Relaxed point defects in BaAgO2 (Cmcm)

Each is one defect in a periodic cell, named by the atoms that it adds and removes. Nearby atoms may have rearranged, and its site needn't be the most stable one. Unless it was free, the lattice is the bulk crystal's, which may come from another functional.

One O vacancy (Ag12Ba12O23), relaxed in r2SCAN:
47
Lattice="-3.8409 0 -8.6545 -5.7613 8.7119 0 5.7613 8.7119 0" pbc="T T T"
Ag -3.841 0.955 -7.573
O -3.841 3.246 -7.573
Ba -3.841 5.771 -7.573
O -1.88 7.733 -7.623
Ag -5.767 9.824 -7.563
Ag -1.914 9.824 -7.582
O -1.922 11.883 -7.602
Ba -1.908 14.425 -7.6
Ba -0.012 5.713 -7.545
O -5.802 7.733 -7.522
O -5.76 11.883 -7.543
O -3.829 14.312 -5.577
O -5.775 5.543 -5.456
Ag -5.775 7.595 -5.451
Ag 1.928 7.674 -5.524
O -5.758 9.684 -5.48
O -1.92 9.747 -5.51
O 1.919 9.733 -5.472
Ba -1.953 2.917 -5.391
O -1.917 5.538 -5.404
Ag -1.912 7.635 -5.406
Ba 0.031 11.632 -5.412
Ba -3.835 11.653 -5.363
O -5.752 7.644 -3.411
O 0.025 3.179 -3.259
Ba -0.006 5.797 -3.269
Ag 1.904 9.762 -3.253
Ba -3.835 5.797 -3.222
O -1.92 7.679 -3.245
Ag -5.744 9.762 -3.238
Ag -1.92 9.815 -3.245
O -1.92 11.935 -3.245
O 1.895 11.891 -3.232
Ba -1.92 14.531 -3.245
O 1.911 7.644 -3.08
Ba -1.888 2.917 -1.1
O -1.924 5.538 -1.086
Ag -1.929 7.635 -1.085
Ba -3.872 11.632 -1.079
Ba -0.006 11.653 -1.128
O 0.002 1.021 -1.019
O 1.934 5.543 -1.035
Ag 1.935 7.595 -1.039
O -1.921 9.747 -0.981
O 1.917 9.684 -1.011
Ag -0.007 16.386 -0.967
O -0.012 14.312 -0.914
